Relaxed point defects in AgGePS (Pca21)

Each is one defect in a periodic cell, named by the atoms that it adds and removes. Nearby atoms may have rearranged, and its site needn't be the most stable one. Unless it was free, the lattice is the bulk crystal's, which may come from another functional.

Ag in place of one P atom (Ag17Ge16P15S16, charge -2), loosely relaxed in r2SCAN:
64
Lattice="-6.7254 -8.0637 6.3559 6.7254 -8.0637 6.3559 -6.7254 8.0637 6.3559" pbc="T T T"
S 0.168 -2.942 2.498
Ge -0.674 -0.913 2.998
P -3.878 0.93 5.339
P -0.612 -1.065 5.396
S -0.223 -5.158 5.612
S -3.636 -2.931 5.611
Ag 4.226 -5.246 6.073
Ge 0.606 -7.109 6.154
Ge -6.24 -6.89 6.151
Ge -2.777 -0.988 6.18
Ge -6.094 0.951 6.158
Ag -2.693 -5.292 6.332
Ag -6.117 -2.894 6.312
Ag 0.747 -2.86 6.331
Ag -2.477 2.774 6.288
Ag -6.017 5.442 6.401
P 0.585 -7.151 8.54
P -2.816 -0.967 8.543
P -6.166 0.873 8.549
P 3.804 -9.217 8.559
P -2.866 -8.767 8.583
Ag -6.301 -6.917 8.608
S 3.574 -5.304 8.595
S 0.025 -10.983 8.726
S -3.368 2.926 8.723
S -6.529 -2.985 8.831
S 0.39 -2.921 8.84
S -2.751 -4.978 8.85
Ge -0.665 -8.982 9.31
Ge 2.786 -7.274 9.3
Ge -3.971 -6.772 9.348
Ge -0.585 -1.016 9.345
Ag -4.075 -2.877 9.405
Ge -7.32 -0.987 9.351
Ge -3.968 0.905 9.352
Ag 2.415 -11.015 9.502
Ag -4.127 -10.659 9.472
Ag -7.415 2.769 9.454
Ag -0.397 -5.248 9.635
Ag -7.931 -4.913 9.925
S -0.187 -13.082 11.494
P -0.51 -9 11.702
P -3.82 -7.145 11.744
P -7.294 -0.93 11.736
P -0.55 -0.823 11.681
P -10.705 0.944 11.691
P -3.903 0.906 11.728
S -3.551 -10.974 11.947
S -3.546 -2.946 11.93
S -6.734 -5.208 12.004
S -0.15 -5.104 12.111
S -10.276 -2.91 12.111
Ge -2.714 -9.015 12.519
Ge -6.047 -7.283 12.47
Ge -2.735 -0.99 12.533
Ge -9.516 -0.875 12.567
Ag -2.606 -5.261 12.714
Ag -5.914 -2.716 12.695
P -6.149 -7.217 14.842
P -2.786 -9.052 14.906
S -3.151 -5.176 15.196
Ag -7.65 -5.387 15.416
Ge -3.944 -7.159 15.708
Ag -3.879 -10.989 15.965

Ag in place of one P atom (Ag17Ge16P15S16, charge -4), loosely relaxed in r2SCAN:
64
Lattice="-6.7254 -8.0637 6.3559 6.7254 -8.0637 6.3559 -6.7254 8.0637 6.3559" pbc="T T T"
S 0.363 -2.999 2.497
Ge -0.732 -1.068 2.914
P -0.652 -1.098 5.343
P -3.93 0.912 5.272
S -3.633 -2.93 5.649
S -0.194 -5.202 5.657
Ag 4.195 -5.269 6.144
Ge 0.666 -7.15 6.214
Ge -6.242 -6.94 6.161
Ge -2.811 -0.934 6.152
Ge -6.06 0.95 6.221
Ag -2.681 -5.316 6.31
Ag -6.157 -2.896 6.278
Ag 0.724 -2.861 6.32
Ag -2.559 2.715 6.273
Ag -6.031 5.341 6.341
P 3.854 -9.644 8.467
P -2.8 -0.929 8.512
P -2.825 -8.734 8.554
P 0.861 -7.23 8.567
Ag -6.378 -7.005 8.636
S 3.629 -4.941 8.591
P -6.195 0.908 8.629
S -0.095 -10.989 8.747
S -2.724 -5.043 8.838
S 0.331 -2.972 8.829
S -6.495 -2.949 8.815
S -3.307 2.908 8.767
Ge 3.227 -7.26 9.207
Ge -0.6 -8.904 9.29
Ge -4.009 -6.799 9.321
Ag -4.021 -2.892 9.257
Ge -0.58 -1.038 9.333
Ge -7.296 -0.972 9.389
Ge -3.977 0.902 9.382
Ag -3.982 -10.639 9.474
Ag -7.426 2.844 9.486
Ag 2.22 -11.085 9.616
Ag -0.324 -5.391 9.573
Ag -7.876 -4.921 9.97
S -0.207 -13.124 11.512
P -0.502 -8.964 11.689
P -3.833 -7.157 11.729
P -0.55 -0.887 11.664
P -10.705 0.933 11.667
S -3.639 -3.013 11.78
P -7.282 -0.945 11.772
P -3.858 0.833 11.753
S -3.565 -10.964 11.937
S -6.771 -5.24 12.072
S -0.215 -5.147 12.08
S -10.26 -2.903 12.068
Ge -6.061 -7.333 12.434
Ge -2.697 -9.017 12.503
Ge -2.728 -1.149 12.542
Ge -9.511 -0.876 12.557
Ag -2.685 -5.235 12.702
Ag -5.923 -2.751 12.753
P -6.092 -7.289 14.811
P -2.746 -9.029 14.897
S -3.156 -5.103 15.204
Ag -7.598 -5.506 15.437
Ge -3.883 -7.137 15.676
Ag -3.975 -10.844 15.902

Ag in place of one P atom (Ag17Ge16P15S16, charge +1, atomic moments summing to 0.7 μB), relaxed in r2SCAN:
64
Lattice="-6.7254 -8.0637 6.3559 6.7254 -8.0637 6.3559 -6.7254 8.0637 6.3559" pbc="T T T"
S 0.155 -2.908 2.44
Ge -0.657 -0.97 3.078
P -0.577 -1.046 5.429
P -3.89 0.963 5.354
S -0.221 -5.134 5.6
S -3.592 -2.932 5.665
Ge 0.595 -7.1 6.144
Ge -6.177 -6.978 6.112
Ag 4.188 -5.23 6.09
Ge -6.111 0.959 6.146
Ge -2.79 -0.955 6.189
Ag -2.632 -5.297 6.335
Ag -6.069 -2.887 6.302
Ag -2.506 2.804 6.285
Ag -5.986 5.31 6.31
Ag 0.749 -2.86 6.375
P -2.841 -8.995 8.545
P 0.525 -7.118 8.535
P -6.172 0.92 8.532
P 3.874 -9.068 8.55
S 3.562 -5.257 8.601
P -2.821 -0.966 8.562
S 0.257 -10.934 8.708
Ag -6.33 -6.859 8.655
S -3.24 2.916 8.741
S -3.085 -5.163 8.822
S -6.503 -2.953 8.809
S 0.263 -2.915 8.847
Ge -0.618 -9.007 9.33
Ge 2.741 -7.19 9.33
Ge -7.323 -0.96 9.333
Ge -3.967 0.925 9.338
Ge -3.916 -7.106 9.44
Ge -0.605 -0.957 9.368
Ag -4.146 -10.846 9.464
Ag -0.654 -5.213 9.511
Ag -4.071 -2.869 9.484
Ag -7.433 2.787 9.463
Ag 2.597 -10.9 9.571
Ag -7.915 -4.824 9.871
S -0.183 -13.132 11.634
P -0.512 -9.017 11.711
P -7.29 -0.924 11.712
P -0.543 -0.881 11.723
P -10.653 0.942 11.709
P -3.916 0.934 11.713
P -3.82 -7.134 11.797
S -3.582 -10.986 11.948
S -6.773 -5.193 11.976
S -0.203 -5.13 11.994
S -3.502 -2.95 11.965
S -10.281 -2.941 12.002
Ge -2.718 -9.05 12.523
Ge -6.063 -7.228 12.512
Ge -2.753 -0.957 12.507
Ge -9.51 -0.938 12.513
Ag -5.905 -2.721 12.581
Ag -2.588 -5.258 12.77
P -2.803 -9.047 14.904
P -6.154 -7.155 14.882
S -3.16 -5.145 15.21
Ag -7.497 -5.191 15.49
Ge -3.943 -7.143 15.711
Ag -3.989 -10.982 15.844

Ag in place of one P atom (Ag17Ge16P15S16, charge -1, atomic moments summing to 0.7 μB), loosely relaxed in r2SCAN:
64
Lattice="-6.7254 -8.0637 6.3559 6.7254 -8.0637 6.3559 -6.7254 8.0637 6.3559" pbc="T T T"
S 0.162 -2.934 2.475
Ge -0.638 -0.943 3.062
P -3.878 0.946 5.345
P -0.591 -1.063 5.433
S -0.23 -5.142 5.609
S -3.626 -2.93 5.636
Ge 0.598 -7.1 6.146
Ge -6.246 -6.865 6.141
Ag 4.234 -5.245 6.068
Ge -2.785 -0.977 6.184
Ge -6.099 0.964 6.153
Ag -2.677 -5.295 6.325
Ag -6.113 -2.889 6.32
Ag 0.765 -2.869 6.349
Ag -2.462 2.79 6.274
Ag -6.01 5.424 6.36
P 0.561 -7.132 8.537
P -6.174 0.887 8.541
P 3.859 -9.136 8.551
P -2.848 -8.887 8.567
Ag -6.313 -6.907 8.616
S 3.57 -5.281 8.588
P -2.82 -0.969 8.552
S 0.139 -10.961 8.726
S -3.344 2.917 8.705
S -2.923 -5.097 8.844
S -6.516 -2.977 8.833
S 0.322 -2.931 8.843
Ge -0.635 -8.994 9.316
Ge 2.772 -7.233 9.311
Ge -7.322 -0.982 9.346
Ge -3.975 0.909 9.347
Ge -3.963 -6.977 9.422
Ag -4.061 -2.884 9.436
Ge -0.596 -0.996 9.352
Ag 2.519 -10.957 9.521
Ag -4.131 -10.757 9.477
Ag -7.424 2.772 9.461
Ag -0.525 -5.236 9.583
Ag -7.927 -4.895 9.905
S -0.186 -13.059 11.494
P -0.505 -9 11.706
P -7.3 -0.923 11.729
P -0.542 -0.809 11.688
P -10.709 0.948 11.697
P -3.909 0.923 11.722
P -3.811 -7.142 11.796
S -3.533 -2.939 11.947
S -3.554 -10.982 11.952
S -6.725 -5.206 11.979
S -0.158 -5.099 12.063
S -10.282 -2.921 12.071
Ge -2.706 -9.033 12.532
Ge -6.046 -7.266 12.499
Ge -2.732 -0.969 12.513
Ge -9.526 -0.892 12.539
Ag -2.588 -5.242 12.73
Ag -5.916 -2.705 12.661
P -2.796 -9.053 14.915
P -6.155 -7.196 14.86
S -3.154 -5.167 15.197
Ag -7.622 -5.326 15.406
Ge -3.948 -7.153 15.713
Ag -3.928 -10.998 15.92

Ge in place of one S atom (Ag16Ge17P16S15, charge -2), relaxed in r2SCAN:
64
Lattice="-6.7254 -8.0637 6.3559 6.7254 -8.0637 6.3559 -6.7254 8.0637 6.3559" pbc="T T T"
S 0.165 -2.947 2.45
Ge -0.611 -0.965 2.989
P -0.516 -0.919 5.382
P -3.906 0.931 5.385
S -3.365 -2.925 5.495
S -0.234 -5.093 5.688
Ge -6.125 -7.103 6.157
Ge 0.573 -7.104 6.151
Ge -2.717 -0.939 6.178
Ge -6.115 0.92 6.213
Ag 4.087 -5.259 6.317
Ag -5.738 -2.815 6.261
Ag -2.583 2.82 6.262
Ag -6.023 5.257 6.325
Ag -2.664 -5.307 6.394
Ag 0.743 -2.776 6.37
P -2.847 -9.016 8.525
P 3.891 -8.978 8.546
P 0.526 -7.167 8.55
P -2.803 -0.943 8.548
P -6.187 -7.153 8.551
Ge -6.498 -3.197 8.639
P -6.199 0.981 8.571
S 0.119 -10.954 8.743
S 3.522 -5.147 8.807
S 0.196 -2.892 8.849
S -3.175 2.926 8.766
S -3.198 -5.138 8.861
Ge -7.238 -1.064 9.215
Ge -0.602 -0.903 9.344
Ge -3.984 0.957 9.321
Ag 2.521 -10.827 9.424
Ge -0.669 -8.984 9.396
Ge -3.971 -7.137 9.351
Ge 2.711 -7.11 9.359
Ag -4.127 -10.864 9.495
Ag -7.53 -5.321 9.488
Ag -0.762 -5.304 9.468
Ag -4.218 -2.689 9.552
Ag -7.481 2.797 9.58
P -7.282 -0.903 11.629
P -3.857 -7.165 11.733
P -0.554 -0.925 11.731
P -10.665 0.956 11.706
P -3.919 0.96 11.698
P -0.484 -9.108 11.814
S -6.868 -5.135 11.944
S -0.198 -13.189 11.987
S -3.569 -10.989 11.979
S -0.187 -5.178 11.956
S -10.323 -2.929 11.969
S -3.493 -2.919 11.992
Ge -6.08 -7.1 12.532
Ge -9.477 -0.95 12.479
Ge -2.768 -0.918 12.523
Ge -2.723 -9.047 12.588
Ag -5.959 -2.729 12.58
Ag -2.603 -5.301 12.705
P -2.801 -8.921 14.934
P -6.206 -7.047 14.912
S -3.169 -5.091 15.164
Ge -4.006 -7.061 15.687
Ag -4.058 -10.822 15.819
Ag -7.495 -5.197 15.876

Ge in place of one S atom (Ag16Ge17P16S15, charge -1, atomic moments summing to 0.6 μB), loosely relaxed in r2SCAN:
64
Lattice="-6.7254 -8.0637 6.3559 6.7254 -8.0637 6.3559 -6.7254 8.0637 6.3559" pbc="T T T"
S 0.168 -2.937 2.445
Ge -0.614 -0.96 2.978
P -0.514 -0.918 5.367
P -3.912 0.94 5.375
S -3.37 -2.915 5.478
S -0.205 -5.105 5.683
Ge -6.129 -7.095 6.17
Ge 0.583 -7.104 6.176
Ge -2.716 -0.927 6.155
Ge -6.121 0.941 6.209
Ag -2.642 -5.298 6.345
Ag 4.117 -5.268 6.308
Ag -5.711 -2.752 6.318
Ag 0.753 -2.769 6.349
Ag -2.616 2.809 6.307
Ag -6 5.274 6.327
P -2.853 -9.023 8.545
P 3.891 -9.001 8.532
P -2.803 -0.913 8.526
P -6.203 -7.131 8.562
P 0.517 -7.148 8.562
P -6.213 1.002 8.577
Ge -6.526 -3.18 8.666
S 0.121 -10.979 8.757
S -3.163 -5.171 8.814
S 3.513 -5.163 8.796
S 0.189 -2.905 8.823
S -3.157 2.926 8.8
Ge 2.716 -7.127 9.347
Ge -7.283 -1.011 9.283
Ge -0.603 -0.923 9.344
Ge -3.997 0.964 9.327
Ag 2.525 -10.846 9.413
Ge -0.651 -9.007 9.375
Ge -3.987 -7.139 9.351
Ag -4.093 -2.802 9.398
Ag -4.129 -10.885 9.5
Ag -7.544 -5.293 9.537
Ag -0.739 -5.279 9.507
Ag -7.498 2.826 9.585
P -3.871 -7.139 11.729
P -7.288 -0.898 11.684
P -0.557 -0.923 11.729
P -10.653 0.939 11.716
P -3.922 0.953 11.714
P -0.497 -9.074 11.783
S -3.561 -2.911 11.918
S -0.168 -13.166 12.005
S -3.558 -10.99 11.984
S -0.196 -5.154 11.982
S -6.9 -5.139 11.986
S -10.302 -2.922 11.975
Ge -6.09 -7.103 12.53
Ge -9.483 -0.949 12.51
Ge -2.777 -0.937 12.504
Ge -2.736 -9.031 12.559
Ag -5.987 -2.749 12.615
Ag -2.625 -5.252 12.677
P -2.813 -8.952 14.916
P -6.188 -7.091 14.909
S -3.178 -5.11 15.153
Ge -3.983 -7.084 15.685
Ag -4.084 -10.837 15.837
Ag -7.464 -5.249 15.889

Ge in place of one Ag atom (Ag15Ge17P16S16, charge +3), loosely relaxed in r2SCAN:
64
Lattice="-6.7254 -8.0637 6.3559 6.7254 -8.0637 6.3559 -6.7254 8.0637 6.3559" pbc="T T T"
S 0.176 -2.935 2.503
Ge -0.602 -0.945 2.987
P -0.547 -0.821 5.373
P -3.889 0.955 5.397
S -0.221 -5.17 5.632
S -3.504 -2.938 5.625
Ge -6.138 -7.177 6.142
Ge -6.123 0.947 6.143
Ge 0.679 -7.071 6.2
Ag -5.941 -2.819 6.226
Ag 0.75 -2.737 6.218
Ge -2.764 -0.952 6.186
Ag -2.626 2.825 6.348
Ag -2.628 -5.308 6.357
Ag 4.179 -5.258 6.393
Ag -5.975 5.241 6.394
P -6.18 -7.133 8.532
P -6.178 0.937 8.536
P -2.838 -9.033 8.554
P 3.895 -8.999 8.564
P 0.569 -7.055 8.561
P -2.823 -0.942 8.565
S -6.46 -2.957 8.73
S 0.166 -2.93 8.694
S -3.144 -5.142 8.822
S 3.52 -5.113 8.833
S -3.157 2.955 8.805
Ge -0.624 -8.912 9.285
Ge -3.968 -7.105 9.332
Ag -7.497 -5.242 9.307
Ge -7.283 -1.009 9.253
Ge -0.61 -0.973 9.315
Ge -3.954 0.97 9.316
Ge 2.777 -7.099 9.376
Ag -4.137 -10.854 9.546
Ag 2.678 -10.889 9.538
Ag -0.717 -5.213 9.526
Ag -4.068 -2.822 9.502
Ag -7.478 2.752 9.516
P -0.526 -9.037 11.665
P -3.882 -7.114 11.713
P -7.249 -0.957 11.719
P -0.594 -1.047 11.712
P -10.622 0.915 11.724
P -3.873 1.014 11.709
S -0.167 -13.247 11.941
S -6.918 -4.948 11.896
S -10.315 -2.948 11.934
S -3.542 -11.022 11.996
S -0.208 -5.132 11.998
S -3.889 -2.885 12.081
Ge -2.75 -9.044 12.498
Ge -9.533 -1.006 12.537
Ge -6.054 -7.069 12.565
Ge -2.803 -0.868 12.552
Ag -2.608 -5.288 12.697
Ge -6.112 -2.911 12.674
P -2.801 -9.032 14.889
P -6.152 -7.125 14.919
S -6.474 -2.885 14.941
S -3.163 -5.139 15.155
Ge -3.926 -7.125 15.692
Ag -4.175 -10.827 15.82
Ag -7.496 -5.333 15.853

Ge in place of one Ag atom (Ag15Ge17P16S16, charge +1), relaxed in r2SCAN:
64
Lattice="-6.7254 -8.0637 6.3559 6.7254 -8.0637 6.3559 -6.7254 8.0637 6.3559" pbc="T T T"
S 0.215 -2.926 2.358
Ge -0.585 -0.979 2.971
P -0.563 -1.128 5.357
P -3.892 0.95 5.37
S -0.245 -5.044 5.621
S -3.665 -2.929 5.641
Ge -6.142 -7.116 6.147
Ge -6.112 0.943 6.138
Ge 0.621 -6.972 6.175
Ge -2.781 -0.987 6.154
Ag -5.917 5.269 6.231
Ag -2.675 -5.242 6.329
Ag 4.146 -5.241 6.337
Ag 0.812 -2.862 6.39
Ag -6.08 -2.81 6.399
Ag -2.657 2.809 6.374
P -2.817 -8.995 8.544
P -6.18 -7.132 8.535
P -2.807 -0.934 8.547
P -6.157 0.968 8.525
P 3.907 -8.987 8.568
P 0.568 -7.051 8.551
S -3.176 -5.123 8.822
S 3.561 -5.11 8.8
S 0.202 -2.929 8.849
S -3.12 2.954 8.838
S -6.5 -2.915 8.901
Ge -0.586 -8.955 9.269
Ge -3.971 -7.101 9.334
Ge -7.305 -0.913 9.333
Ge -3.941 0.976 9.322
Ge 2.78 -7.082 9.352
Ge -0.607 -0.956 9.36
Ag 2.65 -10.871 9.513
Ag -4.122 -10.839 9.493
Ag -7.477 -5.277 9.46
Ag -0.763 -5.256 9.527
Ag -7.433 2.823 9.484
Ag -4.069 -2.769 9.564
P -0.518 -9.025 11.663
P -3.918 -7.158 11.717
P -0.584 -0.957 11.738
P -7.292 -0.738 11.72
P -10.643 0.941 11.719
P -3.903 1.014 11.714
S -0.183 -13.198 11.926
S -10.198 -2.911 11.947
S -3.537 -10.99 11.958
S -6.967 -5.4 11.96
S -0.232 -5.151 12.003
S -3.72 -2.853 12.085
Ge -6.171 -3.017 12.442
Ge -2.723 -9.024 12.481
Ge -6.109 -7.346 12.524
Ge -9.493 -0.918 12.533
Ge -2.795 -0.867 12.556
Ag -2.664 -5.293 12.686
P -2.782 -9.007 14.872
P -6.155 -7.168 14.89
S -6.475 -2.858 14.927
S -3.156 -5.143 15.165
Ge -3.94 -7.129 15.685
Ag -4.091 -10.831 15.832
Ag -7.388 -5.26 15.79

Ge in place of one Ag atom (Ag15Ge17P16S16, charge +2, atomic moments summing to 0.7 μB), loosely relaxed in r2SCAN:
64
Lattice="-6.7254 -8.0637 6.3559 6.7254 -8.0637 6.3559 -6.7254 8.0637 6.3559" pbc="T T T"
S 0.206 -2.931 2.414
Ge -0.592 -0.969 2.976
P -0.553 -0.977 5.367
P -3.897 0.943 5.382
S -0.24 -5.098 5.634
S -3.595 -2.944 5.634
Ge -6.142 -7.147 6.143
Ge -6.122 0.952 6.145
Ge 0.648 -7.013 6.188
Ge -2.776 -0.979 6.166
Ag -6.015 -2.817 6.318
Ag 0.779 -2.811 6.29
Ag -2.615 2.795 6.342
Ag -5.941 5.265 6.298
Ag -2.656 -5.28 6.355
Ag 4.162 -5.251 6.38
P -6.179 -7.138 8.532
P -6.17 0.959 8.533
P -2.826 -9.014 8.551
P 3.904 -8.992 8.564
P 0.568 -7.051 8.559
P -2.816 -0.94 8.551
S -3.16 -5.132 8.83
S 3.533 -5.108 8.823
S -6.482 -2.933 8.831
S 0.195 -2.925 8.77
S -3.146 2.952 8.8
Ge -0.602 -8.936 9.276
Ge -3.97 -7.106 9.334
Ge -7.298 -0.955 9.292
Ge -0.609 -0.964 9.334
Ge -3.949 0.972 9.316
Ge 2.779 -7.092 9.363
Ag -7.489 -5.256 9.363
Ag -4.122 -10.852 9.523
Ag 2.668 -10.878 9.525
Ag -0.735 -5.225 9.526
Ag -4.067 -2.796 9.537
Ag -7.455 2.795 9.507
P -0.517 -9.028 11.666
P -3.899 -7.148 11.715
P -0.595 -0.996 11.72
P -7.281 -0.818 11.712
P -10.638 0.931 11.718
P -3.889 1.019 11.707
S -0.182 -13.224 11.935
S -6.926 -5.198 11.902
S -3.533 -11.01 11.978
S -0.221 -5.135 12.001
S -10.237 -2.932 11.951
S -3.797 -2.868 12.084
Ge -2.731 -9.038 12.491
Ge -6.083 -7.206 12.542
Ge -9.513 -0.954 12.537
Ge -6.139 -2.955 12.583
Ge -2.806 -0.869 12.552
Ag -2.636 -5.304 12.689
P -2.796 -9.015 14.882
P -6.16 -7.143 14.904
S -6.47 -2.873 14.957
S -3.157 -5.137 15.156
Ge -3.937 -7.12 15.684
Ag -4.13 -10.821 15.846
Ag -7.465 -5.306 15.828

S in place of one P atom (Ag40Ge40P39S41, charge +1), relaxed in r2SCAN:
160
Lattice="0 16.1274 0 6.7254 8.0637 -12.7119 -13.4507 8.0637 -6.3559" pbc="T T T"
P -2.804 15.165 -16.882
S -6.104 16.959 -16.904
P -2.793 23.26 -16.887
P -6.156 25.131 -16.883
S -3.195 19.062 -16.64
S -6.467 21.287 -16.619
S -3.117 27.111 -16.611
S -6.483 29.349 -16.629
Ge -0.581 15.175 -16.077
Ge -7.314 23.246 -16.086
Ge -0.582 23.244 -16.087
Ge -3.941 25.145 -16.083
Ge -7.377 15.117 -16.043
Ge -3.851 17.083 -16.038
Ag -0.732 18.969 -15.989
Ag -4.046 13.295 -15.929
Ag -7.502 19.045 -15.897
Ag -4.051 21.436 -15.904
Ag -7.41 26.982 -15.93
Ag -0.683 26.995 -15.938
P -7.283 15.166 -13.676
P -0.551 15.162 -13.695
P -3.906 17.068 -13.671
P 2.795 17.074 -13.7
P -7.287 23.245 -13.704
P -0.564 23.227 -13.704
P -3.921 25.131 -13.702
P 2.782 25.124 -13.712
S 3.119 13.221 -13.468
S -6.914 19.032 -13.468
S -0.256 19.02 -13.47
S -0.242 10.966 -13.433
S -3.599 13.201 -13.43
S -3.6 21.268 -13.422
S 3.115 21.262 -13.448
S -6.963 27.106 -13.431
Ge -9.516 15.182 -12.898
Ge -2.762 15.159 -12.896
Ge 3.94 15.181 -12.906
Ge -6.13 17.067 -12.897
Ge 0.582 17.068 -12.907
Ge -9.504 23.24 -12.914
Ge -2.775 23.238 -12.904
Ge 3.921 23.231 -12.921
Ge -6.136 25.136 -12.908
Ge 0.571 25.123 -12.903
Ag -2.677 10.869 -12.755
Ag 3.989 10.899 -12.818
Ag -9.361 18.959 -12.789
Ag 0.672 21.338 -12.778
Ag -6.034 21.389 -12.755
Ag -9.402 27 -12.76
Ag -6.029 13.297 -12.743
Ag 0.698 13.284 -12.749
Ag 4.039 18.938 -12.747
Ag -2.67 18.951 -12.727
P 3.897 7.123 -10.536
P 0.547 9.003 -10.52
P -9.529 15.184 -10.518
P -2.799 15.181 -10.515
P 3.921 15.181 -10.525
P -6.16 17.078 -10.517
P 0.561 17.078 -10.524
P -9.522 23.239 -10.529
P -2.803 23.243 -10.523
P -6.161 25.135 -10.526
S -3.125 10.975 -10.252
S 3.589 10.962 -10.298
S -6.494 13.214 -10.251
S -9.841 19.039 -10.278
S -6.493 21.274 -10.261
S 0.24 21.272 -10.263
S -9.839 10.977 -10.248
S 0.234 13.212 -10.247
S -3.123 19.044 -10.239
S 3.607 19.047 -10.241
Ge -3.948 9.008 -9.726
Ge 2.757 9.014 -9.719
Ge -7.312 15.185 -9.727
Ge -0.583 15.185 -9.718
Ge -10.674 17.081 -9.731
Ge -3.943 17.074 -9.718
Ge 2.776 17.077 -9.724
Ge -7.308 23.245 -9.734
Ge -0.59 23.235 -9.724
Ge -10.662 25.135 -9.74
Ag -7.4 10.879 -9.584
Ag -0.691 10.88 -9.576
Ag -10.783 13.308 -9.6
Ag -4.055 13.306 -9.596
Ag 2.675 13.305 -9.602
Ag -7.412 18.948 -9.579
Ag -0.683 18.948 -9.578
Ag -10.761 21.357 -9.606
Ag -4.062 21.38 -9.596
Ag 2.665 21.379 -9.573
P -7.288 23.247 -7.351
P -0.563 7.114 -7.342
P -10.633 9.018 -7.346
P -3.928 9.003 -7.344
P 2.804 9.022 -7.34
P -7.287 15.183 -7.348
P -0.561 15.179 -7.335
P -10.651 17.077 -7.348
P -3.928 17.069 -7.337
P 2.794 17.07 -7.34
S 3.12 5.146 -7.067
S -6.952 10.982 -7.076
S -0.243 10.98 -7.069
S -10.313 13.214 -7.087
S -3.599 13.206 -7.086
S 3.132 13.206 -7.089
S -6.962 19.046 -7.08
S -0.255 19.044 -7.066
S -10.316 21.268 -7.085
S -3.595 21.272 -7.088
Ge -12.873 9.014 -6.653
Ge -9.498 15.187 -6.556
Ge -2.78 15.172 -6.552
Ge -12.868 17.083 -6.553
Ge -6.144 17.076 -6.553
Ge -9.502 23.236 -6.558
Ge -2.779 7.113 -6.549
Ge -6.142 9.009 -6.549
Ge 0.581 9.011 -6.548
Ge 0.576 17.08 -6.542
Ag 0.68 5.244 -6.398
Ag -9.379 10.898 -6.435
Ag -2.684 10.873 -6.408
Ag -6.025 13.323 -6.413
Ag 0.699 13.308 -6.41
Ag -12.72 13.377 -6.4
Ag -9.393 18.933 -6.403
Ag -2.696 18.939 -6.39
Ag -12.749 21.352 -6.447
Ag -6.024 21.381 -6.423
P -2.813 7.114 -4.166
P -6.179 9.014 -4.166
P 0.56 9.003 -4.165
P -2.801 15.17 -4.168
P -6.158 17.069 -4.173
P 0.562 17.076 -4.151
S -6.514 5.141 -3.92
S 0.227 5.139 -3.885
S -3.133 10.977 -3.9
S -6.503 13.206 -3.913
S 0.245 13.202 -3.897
S -3.089 19.03 -3.875
Ge -0.594 7.113 -3.369
Ge -3.957 9.011 -3.37
Ge -0.58 15.168 -3.382
Ge -3.942 17.067 -3.381
Ag -4.073 5.224 -3.28
Ag -4.067 13.299 -3.257
Ag -0.652 2.826 -3.157
Ag -0.696 10.872 -3.237
P -0.572 7.13 -0.988
P -0.577 15.157 -0.986
S -0.256 10.982 -0.724
S -0.246 2.929 -0.613
